Relaxed structures: Cmcm HfGe2(001) on P63/mmc BaAgP(10-12)

4 cells of HfGe2(001) on 2 of BaAgP(10-12), with [310] along [1-210]; the film is strained by −1.8% and −4.7% in the plane and +2.8% along its normal. The learned potential PET-MAD placed the film on the substrate, for up to three pairs of terminations. DFT then relaxed up to 6 Å on each side of the interface, with the rest of the substrate held and the rest of the film rigid, and the same atoms of each slab alone.

The interface (32 Ag, 32 Ba, 56 Ge, 28 Hf and 32 P atoms), relaxed in r2SCAN+rVV10:
180
Lattice="8.9675 0 0 0 11.7853 0 0 0 50.4" pbc="T T F"
Ag 2.244 2.497 7.699
Ag 6.728 2.497 7.699
Ba 2.244 5.826 7.704
Ba 6.728 5.826 7.704
P 0.003 8.078 7.676
P 4.487 8.078 7.676
Ba 4.481 11.404 7.987
Ba 8.965 11.404 7.987
Ag 2.246 9.007 8.348
Ag 6.73 9.007 8.348
P 0.002 3.055 8.35
P 4.486 3.055 8.35
Ag 0.003 4.906 10.25
Ag 4.487 4.906 10.25
P 2.244 10.854 10.284
P 6.728 10.854 10.284
Ba 2.24 2.372 10.91
Ba 6.724 2.372 10.91
Ba 0 8.237 10.857
Ba 4.483 8.237 10.857
P 2.243 5.676 11.29
P 6.727 5.676 11.29
Ag 0.004 11.634 11.326
Ag 4.488 11.634 11.326
P 0 1.511 13.271
P 4.484 1.511 13.271
Ag 2.242 7.404 13.271
Ag 6.726 7.404 13.271
Ba 0 4.884 13.758
Ba 4.484 4.884 13.758
Ba 2.242 10.777 13.758
Ba 6.726 10.777 13.758
Ag 2.242 2.364 14.245
Ag 6.726 2.364 14.245
P 0 8.257 14.245
P 4.484 8.257 14.245
P 2.242 4.07 16.192
P 6.726 4.07 16.192
Ag 0 9.963 16.192
Ag 4.484 9.963 16.192
Ba 0 1.55 16.679
Ba 4.484 1.55 16.679
Ba 2.242 7.443 16.679
Ba 6.726 7.443 16.679
Ag 0 4.923 17.166
Ag 4.484 4.923 17.166
P 2.242 10.816 17.166
P 6.726 10.816 17.166
Ag 2.242 0.736 19.113
Ag 6.726 0.736 19.113
P 0 6.629 19.113
P 4.484 6.629 19.113
Ba 2.242 4.109 19.6
Ba 6.726 4.109 19.6
Ba 0 10.002 19.6
Ba 4.484 10.002 19.6
P 0 1.589 20.086
P 4.484 1.589 20.086
Ag 2.242 7.482 20.086
Ag 6.726 7.482 20.086
Ag 0 3.295 22.034
Ag 4.484 3.295 22.034
P 2.242 9.188 22.034
P 6.726 9.188 22.034
Ba 2.242 0.775 22.52
Ba 6.726 0.775 22.52
Ba 0 6.668 22.52
Ba 4.484 6.668 22.52
P 2.242 4.148 23.007
P 6.726 4.148 23.007
Ag 0 10.041 23.007
Ag 4.484 10.041 23.007
Ag 2.266 5.852 24.887
P 0.016 11.755 24.921
P 4.511 11.775 24.863
Ag 6.722 5.875 24.977
Ba 4.548 3.343 25.518
Ba 8.947 3.347 25.461
Ba 2.249 9.219 25.47
Ba 6.74 9.217 25.462
Ag 2.253 0.819 25.81
P 0.018 6.761 25.921
Ag 6.787 0.806 25.956
P 4.484 6.78 25.999
P 2.277 2.57 27.637
Ba 4.512 0.005 28.078
P 6.659 2.373 28.123
Ba 2.221 5.74 28.086
Ag 0.03 8.264 28.09
Ag 4.546 8.314 28.309
Ba 0.08 11.752 28.309
Ba 6.696 5.833 28.414
P 6.807 9.425 28.593
Ag 0.089 3.127 28.852
P 2.236 9.239 29.193
Ag 4.132 3.18 29.382
Ge 6.877 10.56 30.707
Ge 3.637 1.176 31.025
Hf 6.484 1.572 30.965
Ge 8.193 7.271 31.011
Ge 4.725 7.377 31.011
Ge 5.919 4.303 31.085
Ge 2.49 4.653 31.088
Ge 1.116 10.323 31.055
Ge 0.281 1.714 31.162
Hf 1.973 7.448 31.224
Hf 4.106 10.221 31.177
Hf 8.683 4.507 31.295
Ge 5.886 8.996 32.785
Ge 8.064 0.179 32.934
Hf 1.915 0.364 32.982
Ge 4.944 0.35 32.983
Ge 1.404 3.146 32.964
Hf 4.155 3.249 32.951
Ge 7.103 3.25 33.045
Ge 3.634 6.06 32.955
Hf 6.408 6.239 32.974
Ge 2.576 9.236 33.049
Hf 8.596 9.182 32.99
Ge 0.372 6.325 33.085
Ge 3.529 1.442 34.901
Ge 0.271 1.638 34.894
Ge 5.737 4.402 34.908
Hf 8.707 4.41 34.934
Ge 2.529 4.591 34.932
Ge 7.969 7.369 34.931
Ge 4.78 7.558 34.88
Ge 1.231 10.316 34.911
Hf 4.237 10.312 34.908
Ge 6.982 10.483 34.889
Hf 6.469 1.471 34.969
Hf 2.003 7.362 34.95
Ge 8.1 0.177 36.834
Hf 1.908 0.356 36.834
Ge 4.853 0.371 36.833
Ge 1.375 3.123 36.834
Hf 4.15 3.302 36.834
Ge 7.095 3.317 36.833
Ge 3.617 6.07 36.834
Hf 6.392 6.249 36.834
Ge 0.369 6.263 36.833
Ge 5.859 9.016 36.834
Ge 2.611 9.21 36.833
Hf 8.634 9.195 36.834
Ge 3.487 1.472 38.736
Hf 6.476 1.458 38.723
Ge 5.729 4.418 38.736
Hf 8.718 4.404 38.723
Hf 1.992 7.351 38.723
Ge 7.971 7.364 38.736
Ge 1.245 10.311 38.736
Hf 4.234 10.297 38.723
Ge 0.286 1.64 38.766
Ge 2.528 4.586 38.766
Ge 4.77 7.533 38.766
Ge 7.011 10.479 38.766
Ge 4.827 0.395 40.614
Ge 7.069 3.341 40.614
Ge 0.343 6.288 40.614
Ge 2.585 9.234 40.614
Hf 1.925 0.334 40.71
Hf 4.167 3.28 40.71
Hf 6.409 6.226 40.71
Hf 8.651 9.172 40.71
Ge 8.12 0.17 40.783
Ge 1.394 3.116 40.783
Ge 3.636 6.063 40.783
Ge 5.878 9.009 40.783
Hf 6.44 1.488 42.452
Hf 8.682 4.434 42.452
Hf 1.957 7.38 42.452
Hf 4.199 10.326 42.452
Ge 0.294 1.642 42.629
Ge 2.536 4.589 42.629
Ge 4.778 7.535 42.629
Ge 7.02 10.481 42.629
Ge 3.7 1.272 42.734
Ge 5.942 4.218 42.734
Ge 8.184 7.165 42.734
Ge 1.458 10.111 42.734

The strained slab of Cmcm HfGe2(001) alone (56 Ge and 28 Hf atoms), relaxed in r2SCAN+rVV10:
84
Lattice="8.9675 0 0 0 11.7853 0 0 0 25.6" pbc="T T F"
Ge 3.729 1.323 6.964
Ge 0.298 1.71 7.031
Ge 5.971 4.269 6.964
Ge 2.539 4.656 7.031
Ge 8.213 7.216 6.964
Ge 4.781 7.603 7.031
Ge 1.488 10.162 6.964
Ge 7.023 10.549 7.031
Hf 6.465 1.539 7.189
Hf 8.707 4.485 7.189
Hf 1.982 7.431 7.189
Hf 4.224 10.378 7.189
Ge 8.15 0.207 8.877
Hf 1.949 0.369 8.911
Ge 1.425 3.153 8.877
Hf 4.191 3.316 8.911
Ge 3.667 6.099 8.877
Hf 6.433 6.262 8.911
Ge 5.909 9.046 8.877
Hf 8.675 9.208 8.911
Ge 4.887 0.412 9.023
Ge 7.129 3.358 9.023
Ge 0.404 6.304 9.023
Ge 2.646 9.251 9.023
Ge 3.522 1.5 10.878
Hf 6.501 1.5 10.91
Ge 0.314 1.684 10.875
Ge 5.764 4.447 10.878
Hf 8.743 4.446 10.91
Ge 2.556 4.63 10.875
Hf 2.018 7.393 10.91
Ge 8.006 7.393 10.878
Ge 4.798 7.576 10.875
Ge 1.28 10.339 10.878
Hf 4.26 10.339 10.91
Ge 7.04 10.523 10.875
Ge 8.13 0.209 12.801
Hf 1.937 0.388 12.8
Ge 4.882 0.403 12.8
Ge 1.404 3.155 12.801
Hf 4.179 3.334 12.8
Ge 7.124 3.349 12.8
Ge 3.646 6.102 12.801
Ge 0.398 6.295 12.8
Hf 6.421 6.28 12.8
Ge 5.888 9.048 12.801
Ge 2.64 9.242 12.8
Hf 8.663 9.227 12.8
Ge 3.516 1.503 14.703
Hf 6.505 1.49 14.69
Ge 0.315 1.672 14.733
Ge 5.758 4.45 14.703
Hf 8.747 4.436 14.69
Ge 2.557 4.618 14.733
Hf 2.022 7.382 14.69
Ge 8 7.396 14.703
Ge 4.799 7.564 14.733
Ge 1.274 10.342 14.703
Hf 4.263 10.329 14.69
Ge 7.041 10.511 14.733
Ge 4.856 0.427 16.58
Ge 7.098 3.373 16.58
Ge 0.372 6.32 16.58
Ge 2.614 9.266 16.58
Ge 8.149 0.202 16.75
Hf 1.954 0.365 16.677
Ge 1.424 3.148 16.75
Hf 4.196 3.312 16.677
Ge 3.666 6.094 16.75
Hf 6.438 6.258 16.677
Ge 5.907 9.041 16.75
Hf 8.68 9.204 16.677
Hf 6.47 1.519 18.419
Hf 8.711 4.466 18.419
Hf 1.986 7.412 18.419
Hf 4.228 10.358 18.419
Ge 0.323 1.674 18.596
Ge 2.565 4.621 18.596
Ge 4.807 7.567 18.596
Ge 7.049 10.513 18.596
Ge 3.729 1.304 18.701
Ge 5.971 4.25 18.701
Ge 8.213 7.197 18.701
Ge 1.487 10.143 18.701
